Relaxed structures: amorphous SiO2/HfO2 with an oxide layer of 75% Ta and 25% Te

Each slab has the added oxide between SiO2 below and HfO2 above. Learned potentials melted, quenched and relaxed it. DFT then relaxed only its middle, for up to 12 steps.

A slab (Hf24O115Si24Ta6Te2), relaxed in r2SCAN:
171
Lattice="10.5 0 0 0 10.5 0 0 0 30" pbc="T T F"
O 4.05 3.231 5.277
O 6.595 4.036 5.35
O 1.349 4.02 5.53
O 7.47 6.649 5.54
O 6.12 1.372 5.687
O 5.039 7.69 5.695
O 3.249 5.728 5.76
Si 5.555 2.891 5.862
O 9.084 4.483 5.948
O 6.96 9.418 5.897
Si 2.902 4.169 6.01
Si 7.578 5.099 6.114
Si 6.583 7.89 6.176
O 8.576 0.774 6.368
Si 0.034 3.964 6.514
Si 3.808 7.034 6.524
Si 7.029 0.372 6.623
O 2.605 8.134 6.634
O 0.008 2.388 6.902
O 0.534 10.145 6.866
Si 9.966 0.881 7.178
O 5.448 2.96 7.468
Si 1.488 8.949 7.52
O 2.979 3.756 7.601
O 6.995 5.216 7.649
O 0.316 5.029 7.706
O 6.71 7.757 7.801
O 4.504 6.445 7.898
O 0.514 7.755 8.076
O 6.599 0.377 8.247
Si 4.164 3.02 8.425
Si 6.077 6.374 8.368
O 2.411 9.719 8.605
O 9.461 0.794 8.708
Si 0.559 6.25 8.716
O 3.743 1.508 8.834
Si 7.934 0.287 9.287
Si 2.708 0.507 9.556
O 1.968 6.183 9.574
O 4.476 3.908 9.696
O 9.866 5.986 9.818
O 7.927 9.242 9.831
O 6.524 6.689 9.941
O 1.351 1.286 10.006
O 7.591 1.334 10.443
O 8.168 3.971 10.52
Si 6.899 8.187 10.584
O 0.226 3.612 10.709
O 5.455 8.91 10.656
O 3.441 0.055 10.915
Si 9.557 4.756 10.854
Si 2.552 6.526 11.057
Si 1.075 2.344 11.209
O 2.973 8.058 11.192
Si 7.492 2.7 11.285
O 3.857 5.655 11.502
Si 4.094 9.194 11.46
O 2.577 2.9 11.59
O 5.946 3.005 11.615
Ta 4.217 3.821 11.596
O 1.426 6.07 12.129
O 7.535 8.043 12.087
O 9.458 5.318 12.368
O 0.361 1.586 12.479
O 8.262 2.439 12.679
O 10.087 7.98 12.894
O 4.438 9.377 13
O 8.711 10.22 13.131
Si 8.588 8.582 13.203
O 4.323 3.674 13.513
Te 0.218 6.307 13.55
Te 9.448 1.383 13.786
O 1.81 7.315 14.499
Si 4.604 9.741 14.552
O 5.29 0.714 14.729
O 8.209 8.006 14.69
O 0.386 0.28 14.906
Ta 4.646 2.537 14.93
O 2.882 1.798 14.97
O 5.58 8.602 15.169
O 3.144 9.702 15.27
O 6.321 3.378 15.528
O 10.092 3.868 15.567
O 5.511 5.871 15.581
Ta 1.816 0.61 15.977
Si 5.362 7.366 16.195
Ta 1.996 7.803 16.271
O 10.425 8.011 16.327
O 4.122 3.644 16.449
Si 5.548 4.493 16.462
Ta 8.631 7.884 16.568
O 3.848 7.51 16.688
O 8.583 5.903 17.063
O 1.42 1.978 17.18
Ta 9.389 4.146 17.155
O 1.641 6.236 17.216
O 8.126 9.575 17.152
O 6.526 7.461 17.342
O 1.823 9.57 17.307
O 8.193 2.734 17.418
O 6.023 4.777 17.968
O 0.226 4.126 18.617
O 8.6 7.739 18.899
O 3.235 0.934 19.044
Hf 1.743 2.498 19.088
Hf 7.106 6.201 19.064
Hf 7.49 9.598 19.081
O 0.769 0.681 19.245
O 8.619 0.824 19.179
Hf 7.356 2.408 19.249
O 2.891 4.298 19.161
Hf 1.857 6.143 19.201
O 3.192 7.735 19.189
O 0.718 7.905 19.151
O 8.166 4.404 19.316
O 6.095 0.566 19.363
Hf 1.923 9.54 19.444
O 6.169 8.247 19.852
O 5.587 2.835 20.256
O 5.565 5.856 20.37
Hf 4.477 1.008 20.525
Hf 4.269 4.304 20.619
Hf 9.694 4.324 20.625
Hf 9.817 7.781 20.616
Hf 9.919 0.773 20.695
O 0.42 2.66 20.711
O 0.419 5.93 20.653
Hf 4.493 7.656 20.659
O 0.556 9.504 21.037
O 8.465 9.508 20.987
O 3.492 9.607 20.989
O 3.158 2.539 21.107
O 8.373 2.53 21.072
O 3.121 6.052 21.118
O 8.387 6.182 21.067
O 4.334 0.816 22.748
O 9.583 0.817 22.741
O 4.332 4.312 22.749
O 9.581 4.314 22.743
O 4.329 7.811 22.742
O 9.579 7.812 22.737
O 1.804 0.815 22.942
O 7.051 0.812 22.939
O 1.801 4.313 22.943
O 7.051 4.311 22.941
O 1.798 7.813 22.931
O 7.049 7.812 22.931
Hf 2.918 2.565 23.233
Hf 8.167 2.562 23.226
Hf 2.915 6.065 23.226
Hf 8.165 6.063 23.22
Hf 2.915 9.562 23.224
Hf 8.165 9.562 23.218
Hf 0.329 0.812 24.329
Hf 5.58 0.81 24.333
Hf 0.326 4.313 24.331
Hf 5.579 4.311 24.334
Hf 0.326 7.812 24.323
Hf 5.578 7.81 24.326
O 4.281 2.565 24.712
O 9.53 2.565 24.703
O 4.28 6.066 24.704
O 6.723 6.063 24.748
O 9.528 6.068 24.699
O 1.473 9.56 24.748
O 4.281 9.561 24.698
O 6.725 9.558 24.748
O 9.53 9.564 24.694
O 1.472 2.563 24.756
O 6.724 2.559 24.752
O 1.471 6.066 24.75

A slab (Hf24O115Si24Ta6Te2), relaxed in r2SCAN:
171
Lattice="10.5 0 0 0 10.5 0 0 0 30" pbc="T T F"
O 5.556 5.339 5.42
O 2.915 6.08 5.447
O 4.749 7.971 5.541
O 3.831 10.454 5.46
O 6.627 9.704 5.564
O 1.243 9.675 5.695
Si 4.431 6.442 5.926
O 7.293 3.114 5.973
O 9.223 9.119 5.963
Si 5.069 9.499 6
O 1.045 4.351 6.081
O 0.517 7.113 6.079
Si 2.395 0.167 6.258
O 1.891 1.73 6.313
Si 1.555 5.878 6.337
O 9.864 2.401 6.384
Si 6.113 4.17 6.419
Si 0.204 8.68 6.471
Si 7.862 9.688 6.64
Si 0.844 2.901 6.817
O 4.822 3.277 6.891
Si 8.362 2.306 6.95
O 8.015 0.734 7.129
O 4.457 6.346 7.54
O 5.171 9.845 7.599
O 2.683 10.059 7.745
O 6.718 4.893 7.758
O 1.917 5.953 7.918
O 7.599 8.615 7.855
O 0.293 8.938 8.078
O 8.348 3.036 8.421
O 0.941 3.118 8.431
Si 4.509 2.993 8.471
Si 3.371 5.82 8.603
Si 4.021 10.445 8.58
O 3.85 1.557 8.67
Si 7.117 3.914 9.001
O 3.652 4.265 9.02
O 5.895 2.908 9.282
Si 7.525 8.55 9.465
Si 0.106 8.416 9.623
O 9.792 1.537 9.844
Si 0.421 2.769 9.904
O 3.507 6.806 9.89
O 6.637 7.313 10.019
O 9.038 8.381 9.986
O 0.658 6.966 10.125
O 6.946 9.93 10.075
O 4.34 9.997 10.104
O 7.327 4.794 10.334
O 0.787 9.67 10.423
O 0.163 4.242 10.492
Si 0.166 0.596 10.869
O 1.321 1.807 10.948
Si 5.679 10.312 11.003
Si 0.732 5.64 11.109
Si 6.649 6.085 11.087
O 5.869 1.331 11.532
Si 3.582 6.415 11.485
O 2.283 5.383 11.564
O 5.116 5.784 11.601
O 9.829 0.305 12.207
O 7.615 6.404 12.332
O 10.273 5.844 12.368
O 5.684 9.411 12.353
O 3.329 7.508 12.65
O 3.569 1.535 12.748
O 9.47 8.195 12.868
Si 9.051 6.636 13.065
Te 5.25 2.28 13.168
Si 9.416 9.726 13.35
Te 2.095 0.596 13.666
O 7.9 10.025 13.749
Si 6.32 9.788 13.797
O 5.814 0.817 14.284
O 3.06 9.695 14.44
O 3.144 5.59 14.512
O 10.473 9.948 14.543
O 8.958 6.122 14.569
Ta 3.007 7.586 14.647
O 1.974 2.051 14.843
O 5.848 8.641 14.79
O 4.607 2.857 15.065
Ta 2.618 3.943 15.279
O 1.333 7.687 15.276
O 0.848 4.463 15.563
Hf 9.713 5.373 16.247
O 4.007 7.674 16.255
Hf 10.33 9.156 16.465
Hf 5.46 1.721 16.689
O 8.847 10.327 16.736
O 6.185 10.413 16.717
O 8.335 4.031 16.779
Ta 5.739 8.556 16.769
O 3.215 4.081 16.934
O 1.133 0.102 16.989
O 3.822 0.638 17.005
O 6.952 7.239 17.027
O 9.651 7.244 17.043
O 7.181 2.026 18.125
Ta 2.451 0.337 18.195
O 10.094 4.915 18.34
O 4.746 2.563 18.409
O 4.687 8.611 18.486
O 2.042 2.186 18.598
O 2.092 5.743 18.648
O 2.136 8.834 18.581
O 7.22 9.149 18.605
O 9.848 9.128 18.647
Hf 8.471 0.356 18.663
O 9.681 2.108 18.656
Ta 8.445 3.699 18.663
Hf 8.323 7.468 18.708
O 4.564 5.717 18.829
O 7.673 5.527 18.895
Hf 3.224 3.945 18.969
Ta 3.21 7.267 19.125
O 1.646 0.293 20.083
Hf 5.754 2.008 20.097
Hf 0.554 2.112 20.144
O 7.026 3.624 20.142
Hf 0.516 5.517 20.079
Hf 5.815 9.195 20.149
O 6.999 0.426 20.229
Hf 6.044 5.502 20.169
Hf 0.599 9.036 20.184
O 6.843 7.374 20.313
O 1.707 3.866 20.389
O 9.667 7.219 20.41
O 4.453 0.325 20.469
O 9.636 3.845 20.548
O 1.744 7.298 20.477
O 9.681 0.32 20.559
O 4.477 3.805 20.615
O 4.298 7.486 20.656
O 0.295 2.074 22.232
O 5.545 2.074 22.23
O 0.297 5.574 22.234
O 5.546 5.576 22.232
O 0.299 9.069 22.237
O 5.547 9.072 22.233
O 3.019 2.082 22.426
O 8.268 2.073 22.424
O 3.017 5.585 22.428
O 8.269 5.577 22.428
O 3.019 9.079 22.427
O 8.271 9.074 22.427
Hf 4.134 0.33 22.713
Hf 9.384 0.325 22.715
Hf 4.134 3.833 22.714
Hf 9.384 3.825 22.715
Hf 4.136 7.331 22.716
Hf 9.388 7.326 22.719
Hf 1.548 2.08 23.816
Hf 6.796 2.073 23.814
Hf 1.548 5.581 23.82
Hf 6.799 5.575 23.817
Hf 1.551 9.078 23.821
Hf 6.8 9.074 23.817
O 0.253 0.33 24.189
O 2.695 0.332 24.238
O 5.501 0.328 24.188
O 7.944 0.324 24.239
O 0.252 3.831 24.19
O 2.695 3.832 24.24
O 5.502 3.829 24.188
O 7.944 3.822 24.238
O 0.257 7.325 24.195
O 2.7 7.333 24.247
O 5.507 7.326 24.19
O 7.949 7.326 24.245

A slab (Hf24O115Si24Ta6Te2), relaxed in r2SCAN:
171
Lattice="10.5 0 0 0 10.5 0 0 0 30" pbc="T T F"
O 7.792 6.409 5.399
O 9.318 0.576 5.512
O 5.131 6.697 5.507
O 0.735 9.336 5.536
O 4.4 3.028 5.589
O 6.5 4.325 5.552
O 9.634 3.344 5.683
O 7.236 1.981 5.837
O 1.735 3.892 5.774
O 2.828 7.731 5.796
O 10.344 5.91 5.89
Si 6.416 5.857 5.973
Si 8.843 1.992 6.172
Si 5.953 2.95 6.154
O 9.013 8.357 6.152
Si 9.833 9.723 6.248
Si 0.259 4.372 6.293
Si 9.035 6.769 6.354
Si 2.049 9.017 6.394
Si 3.193 3.701 6.502
O 2.794 10.474 6.501
Si 3.943 6.858 6.609
O 3.531 5.275 6.983
O 3.059 2.506 7.624
O 6.294 5.914 7.603
O 9.304 1.963 7.741
O 5.747 2.725 7.742
O 4.352 7.884 7.846
O 9.842 10.011 7.849
Si 2.815 0.906 7.854
O 0.318 4.396 7.92
O 8.743 6.346 7.927
O 1.593 8.544 7.876
O 1.346 0.961 8.545
Si 10.226 0.905 8.575
O 3.918 0.04 8.739
Si 7.461 5.685 8.705
O 7.516 4.09 9.022
Si 4.265 8.977 9.069
Si 6.419 2.846 9.214
Si 0.701 4.938 9.384
O 1.202 6.479 9.428
Si 1.54 8.068 9.423
O 6.819 1.313 9.701
O 5.746 9.208 9.693
O 3.026 8.436 9.985
O 9.798 1.257 10.052
O 1.826 3.973 10.078
O 7.405 6.414 10.16
O 0.394 8.901 10.226
O 8.248 9.617 10.226
O 5.327 3.359 10.319
O 9.876 4.724 10.298
Si 6.775 10.288 10.354
Si 9.551 9.178 11.101
Si 10.167 1.424 11.598
Si 1.811 3.407 11.602
O 1.223 1.879 11.748
Si 7.978 6.673 11.674
O 9.173 7.766 11.781
Si 4.917 3.356 11.885
Si 9.701 4.283 11.859
O 6.394 10.306 11.933
O 9.264 2.707 12.089
O 3.314 3.356 12.144
O 3.766 6.944 12.135
O 9.882 10.416 12.163
O 8.568 5.304 12.379
O 0.743 4.333 12.45
O 6.739 7.253 12.533
O 5.51 2.083 12.645
O 5.487 4.648 12.653
Ta 5.11 6.439 13.097
Si 6.088 0.703 13.228
O 7.429 0.881 14.087
O 4.913 0.09 14.206
Te 3.547 1.291 14.948
O 4.657 6.676 14.899
O 4.879 2.533 15.416
O 7.87 2.959 15.73
O 8.167 6.053 15.749
Ta 8.218 0.914 15.818
O 8.694 9.63 15.791
O 2.428 3.09 16.13
O 10.426 7.063 16.108
O 10.088 1.564 16.288
O 3.164 0.472 16.575
Ta 8.165 4.47 16.694
O 6.486 8.037 16.661
O 10.1 4.252 16.8
Ta 4.842 7.18 16.76
Hf 8.511 7.804 16.77
Te 1.162 8.174 16.925
Hf 4.487 3.687 17.023
O 6.872 0.677 17.114
Ta 0.836 2.898 17.06
O 6.183 4.853 17.069
O 3.567 5.507 17.104
O 3.657 8.459 17.073
O 10.136 8.837 17.872
O 4.451 2.11 18.311
O 1.625 7.056 18.441
O 1.071 1.629 18.51
O 8.138 6.802 18.55
O 1.641 4.03 18.624
Hf 3.264 0.354 18.673
O 8.078 4.107 18.666
O 5.021 6.895 18.78
O 8.519 1.428 18.93
O 8.224 9.471 18.933
O 5.053 9.886 18.868
O 1.596 9.722 18.958
Ta 6.822 0.256 19.062
O 4.774 4.418 19.108
Hf 2.98 5.565 19.109
Hf 10.142 0.143 19.158
Hf 6.604 5.528 19.272
O 3.059 1.618 20.317
O 6.436 1.694 20.264
Hf 8.515 2.938 20.348
Hf 4.703 2.841 20.36
Hf 1.298 2.877 20.372
Hf 8.528 7.91 20.355
Hf 1.413 8.135 20.359
Hf 4.915 8.271 20.385
O 3.117 6.957 20.549
O 10.26 7.017 20.503
O 10.232 1.601 20.655
O 6.697 6.948 20.701
O 10.131 4.103 20.776
O 3.016 4.197 20.824
O 6.716 4.181 20.83
O 3.281 9.46 20.798
O 6.611 9.545 20.79
O 10.134 9.482 20.786
O 1.403 3.059 22.472
O 4.9 3.06 22.472
O 8.401 3.061 22.474
O 1.402 8.311 22.464
O 4.903 8.312 22.464
O 8.404 8.312 22.466
O 1.402 0.338 22.662
O 4.907 0.339 22.661
O 8.406 0.34 22.658
O 1.403 5.586 22.662
O 4.899 5.586 22.659
O 8.401 5.588 22.662
Hf 3.155 9.723 22.945
Hf 6.656 9.723 22.945
Hf 10.153 9.722 22.948
Hf 3.151 4.469 22.954
Hf 6.65 4.472 22.952
Hf 10.151 4.471 22.953
Hf 1.404 7.059 24.049
Hf 4.902 7.059 24.048
Hf 8.402 7.059 24.049
Hf 1.403 1.806 24.056
Hf 4.905 1.806 24.055
Hf 8.404 1.807 24.055
O 3.15 3.099 24.43
O 6.648 3.104 24.428
O 10.154 3.102 24.428
O 3.151 8.352 24.417
O 6.653 8.354 24.419
O 10.155 8.352 24.422
O 3.155 0.657 24.475
O 6.657 0.66 24.477
O 10.151 0.658 24.48
O 3.153 5.909 24.479
O 6.65 5.913 24.474
O 10.151 5.911 24.477

A slab (Hf24O115Si24Ta6Te2), relaxed in r2SCAN:
171
Lattice="10.5 0 0 0 10.5 0 0 0 30" pbc="T T F"
O 3.676 7.601 5.305
O 3.082 10.198 5.439
O 5.307 5.463 5.52
O 2.122 2.226 5.601
O 2.661 4.949 5.595
O 0.123 4.007 5.797
O 5.762 9.239 5.812
Si 3.829 6.07 5.902
O 0.396 0.261 6.03
O 7.292 7.121 6.045
Si 4.127 9.036 5.984
O 7.866 4.524 6.054
O 8.358 9.813 6.109
Si 1.979 0.696 6.177
O 8.884 2.026 6.155
Si 1.704 3.715 6.158
Si 6.698 5.622 6.401
Si 9.169 3.607 6.479
Si 7.172 8.71 6.478
Si 9.377 0.523 6.607
O 3.804 6.419 7.485
O 4.008 9.13 7.601
O 2.336 0.606 7.772
O 1.901 3.538 7.761
O 6.119 5.39 7.953
O 9.402 3.874 8.064
O 7.287 8.563 8.112
O 9.405 0.626 8.234
O 8.967 6.445 8.348
Si 3.455 10.267 8.596
Si 4.685 5.792 8.676
Si 9.754 5.168 8.969
O 0.86 5.498 9.021
Si 8.414 7.812 9.022
O 4.608 0.813 9.119
Si 2.012 4.331 9.151
O 3.585 4.748 9.327
O 9.61 8.855 9.337
Si 9.664 10.441 9.675
O 5.088 6.761 9.902
O 2.987 9.42 9.886
O 0.593 0.241 10.38
O 1.534 3.417 10.398
O 9.179 4.809 10.385
O 6.506 1.816 10.485
O 7.929 7.389 10.522
Si 4.997 1.301 10.61
O 8.594 0.454 10.783
O 4.194 2.566 11.233
Si 3.477 9.391 11.425
Si 4.916 6.721 11.514
Si 7.669 1.525 11.572
O 4.719 10.472 11.576
Si 9.063 4.368 11.909
O 4.658 5.185 11.946
O 3.796 7.86 11.882
Si 0.912 0.251 11.982
O 8.409 2.905 11.964
Si 1.29 3.319 12.008
Si 7.792 7.088 12.112
O 2.287 9.97 12.322
O 1.026 1.794 12.425
Si 4.151 3.711 12.4
O 6.197 7.212 12.352
O 0.062 4.252 12.511
O 8.235 5.581 12.569
O 2.585 3.919 12.742
O 10.287 9.978 12.797
O 6.94 1.003 12.902
O 8.536 8.135 13.066
O 4.902 3.116 13.713
Si 9.79 8.834 13.825
O 0.422 7.701 14.11
Ta 5.623 0.954 14.355
Te 1.732 6.412 14.73
O 3.809 1.22 15.037
O 4.058 5.398 14.952
O 6.083 9.818 15.06
O 2.954 7.752 15.242
O 9.404 9.602 15.176
Te 4.963 7.067 15.264
Ta 4.026 3.364 15.627
O 6.711 5.975 15.588
O 2.304 3.527 15.683
O 6.362 1.789 15.756
O 1.06 6.002 16.416
O 0.912 0.52 16.732
Ta 9.9 9.937 17.012
Hf 6.572 10.352 17.035
O 5.01 4.389 17.119
O 5.028 7.236 17.136
Hf 2.901 0.608 17.163
O 4.102 2.238 17.247
O 0.472 8.403 17.248
O 4.552 9.903 17.184
O 8.405 1.022 17.259
O 8.085 3.936 17.281
Ta 6.698 5.217 17.283
O 8.012 8.958 17.285
Ta 0.883 6.783 18.234
O 6.235 1.397 18.53
Ta 7.968 2.422 18.528
O 2.763 7.023 18.56
O 0.141 4.974 18.706
O 7.034 6.456 18.662
Hf 4.286 8.437 18.752
O 2.739 9.758 18.808
O 2.438 1.746 18.858
O 9.822 2.285 19.026
O 9.645 7.189 19.01
O 6.235 9.356 19.041
O 9.62 9.919 18.997
Hf 4.521 3.092 19.094
O 2.875 4.321 19.15
O 6.418 3.921 19.158
Hf 1.09 3.243 19.426
Hf 8.095 8.396 19.371
O 4.743 6.922 20.187
O 1.158 6.78 20.338
O 7.885 1.641 20.373
Hf 2.622 0.398 20.527
Hf 6.156 0.389 20.494
O 4.52 1.672 20.499
Hf 6.468 5.582 20.543
Hf 3.013 5.864 20.48
Hf 9.838 0.64 20.591
Hf 9.763 5.8 20.58
O 1.018 1.775 20.87
O 8.2 4.465 20.947
O 7.986 7.001 20.893
O 4.427 9.645 20.898
O 4.626 4.465 20.972
O 8.001 9.704 20.989
O 0.982 9.782 21.027
O 0.936 4.388 21.058
O 2.79 0.347 22.639
O 6.29 0.35 22.634
O 9.781 0.349 22.636
O 2.792 5.598 22.643
O 6.295 5.601 22.645
O 9.784 5.599 22.647
O 2.795 3.07 22.832
O 6.292 3.072 22.837
O 9.79 3.073 22.835
O 2.793 8.319 22.835
O 6.296 8.319 22.838
O 9.792 8.319 22.835
Hf 1.043 4.186 23.124
Hf 4.543 4.186 23.126
Hf 8.041 4.189 23.129
Hf 1.042 9.434 23.12
Hf 4.545 9.433 23.119
Hf 8.043 9.435 23.119
Hf 2.792 1.597 24.222
Hf 6.291 1.595 24.222
Hf 9.789 1.598 24.221
Hf 2.794 6.849 24.227
Hf 6.295 6.848 24.232
Hf 9.792 6.85 24.231
O 1.035 0.302 24.592
O 4.545 0.299 24.592
O 8.038 0.302 24.593
O 1.044 2.742 24.644
O 1.044 5.552 24.599
O 4.543 5.552 24.601
O 8.04 5.552 24.609
O 1.043 7.995 24.649
O 4.544 7.994 24.649
O 4.54 2.742 24.651
O 8.041 2.744 24.651
O 8.046 7.997 24.654

A slab (Hf24O115Si24Ta6Te2), relaxed in r2SCAN:
171
Lattice="10.5 0 0 0 10.5 0 0 0 30" pbc="T T F"
O 2.317 4.683 5.271
O 10.159 4.002 5.434
O 4.77 3.497 5.465
O 4.715 6.122 5.542
O 7.372 3.883 5.824
Si 3.841 4.795 5.864
O 1.594 2.268 6.045
Si 1.159 3.825 6.06
O 6.919 7.622 6.076
O 6.469 1.469 6.297
Si 6.066 3.047 6.348
O 2.811 0.039 6.418
Si 8.874 3.632 6.385
O 8.157 9.908 6.418
Si 5.41 7.195 6.552
O 4.389 8.449 6.62
O 8.982 2.022 6.679
O 9.612 7.793 6.832
Si 7.846 0.887 6.974
Si 8.081 8.376 6.96
Si 2.26 1.358 7.194
Si 3.17 9.232 7.311
O 3.602 4.779 7.463
O 1.856 8.238 7.477
O 1.033 4.197 7.647
O 8.996 4.578 7.708
O 5.712 3.369 7.92
O 3.384 2.216 8.006
Si 0.318 7.854 7.953
O 5.585 6.609 8.067
O 1.217 0.791 8.297
Si 4.162 3.597 8.405
O 7.567 8.204 8.519
O 7.768 0.681 8.56
Si 10.361 4.846 8.561
O 0.245 6.421 8.727
O 3.718 9.927 8.687
O 10.392 9.069 8.929
Si 6.42 7.368 9.234
Si 0.539 10.449 9.466
O 4.146 4.032 9.947
O 5.556 0.698 10.014
Si 7.125 1.15 9.976
O 10.021 4.083 9.97
O 5.525 8.46 10.002
Si 4.662 9.828 10.02
O 9.949 0.856 10.192
O 7.568 2.731 10.169
O 7.164 6.347 10.215
O 1.582 10.177 10.633
Si 8.814 3.484 10.937
O 2.131 5.287 11.058
O 7.746 0.392 11.287
Si 3.636 4.773 11.286
O 3.849 9.633 11.42
Si 8.075 6.323 11.564
O 9.416 7.19 11.617
O 1.761 7.795 11.601
Si 9.266 0.832 11.656
O 4.572 6.067 11.689
O 8.332 4.739 11.817
Si 2.299 9.331 11.771
O 9.344 2.41 12.056
Te 0.83 6.244 12.204
O 3.659 3.665 12.463
O 7.029 6.765 12.739
O 9.852 10.342 12.766
Si 5.437 6.561 12.964
O 1.913 9.833 13.259
O 1.575 2.14 13.403
O 5.085 8.055 13.613
Si 3.006 2.824 13.657
O 1.646 6.368 13.942
Si 0.42 9.922 13.914
O 5.242 5.35 14.026
O 4.131 1.811 14.258
O 6.351 0.16 14.356
O 0.104 8.442 14.488
O 6.812 3.237 14.781
Te 6.454 8.766 14.8
O 2.463 3.76 14.949
O 0.275 0.42 15.16
Ta 5.795 1.77 15.267
Hf 0.794 2.273 15.295
Ta 5.95 4.845 15.706
Ta 1.053 7.277 15.662
O 9.812 3.358 15.891
O 6.134 6.878 15.856
O 3.073 7.405 15.914
O 10.073 6.214 16.039
O 4.821 3.295 16.238
O 5.264 9.142 16.257
Hf 3.018 3.998 16.853
O 7.423 4.929 16.903
O 6.281 1.374 17.031
O 1.857 2.268 17.042
O 4.517 5.475 16.975
Ta 4.552 7.477 17.01
O 1.057 8.511 17.084
Hf 9.431 4.753 17.204
O 1.727 5.466 17.38
O 3.408 7.767 18.61
O 0.458 0.236 18.738
O 8.294 3.504 18.732
O 8.828 6.269 18.693
O 5.808 7.077 18.675
O 8.164 0.33 18.801
O 0.306 3.806 18.761
O 3.027 0.18 18.889
Hf 6.988 1.877 18.878
O 2.939 3.691 18.945
O 5.786 3.708 18.949
Hf 1.582 9.009 18.93
Hf 1.571 1.825 19.101
Hf 6.914 5.415 19.125
O 0.891 7.05 19.272
Ta 1.495 5.306 19.381
O 5.334 1.579 20.155
Hf 9.388 0.081 20.284
Hf 4.489 7.379 20.322
O 5.359 9.219 20.348
Hf 9.429 3.561 20.429
Hf 4.392 3.697 20.378
Hf 9.523 7.204 20.394
O 0.145 8.953 20.404
Ta 4.132 0.106 20.454
O 0.118 1.922 20.537
O 5.373 5.508 20.614
O 2.891 5.468 20.718
O 2.873 1.879 20.823
O 8.035 1.969 20.842
O 0.15 5.258 20.775
O 8.236 8.776 20.835
O 2.874 8.933 20.831
O 8.034 5.327 20.857
O 4.01 0.144 22.476
O 9.261 0.137 22.484
O 4.008 3.646 22.48
O 9.258 3.643 22.483
O 9.255 7.142 22.482
O 4.003 7.153 22.478
O 1.484 0.145 22.671
O 6.735 0.144 22.677
O 1.482 3.646 22.672
O 6.735 3.644 22.677
O 1.479 7.146 22.672
O 6.73 7.144 22.674
Hf 2.6 1.895 22.961
Hf 7.85 1.893 22.969
Hf 2.596 5.398 22.962
Hf 7.847 5.396 22.968
Hf 2.599 8.896 22.96
Hf 7.848 8.894 22.967
Hf 0.018 0.141 24.063
Hf 5.263 0.143 24.061
Hf 0.015 3.643 24.065
Hf 5.263 3.643 24.064
Hf 0.013 7.144 24.064
Hf 5.26 7.146 24.062
O 3.971 1.897 24.433
O 9.224 1.896 24.439
O 3.967 5.4 24.433
O 9.221 5.396 24.438
O 3.97 8.9 24.434
O 9.221 8.893 24.44
O 1.164 1.893 24.485
O 6.411 1.893 24.49
O 1.161 5.395 24.487
O 6.408 5.395 24.49
O 1.163 8.894 24.487
O 6.411 8.892 24.489
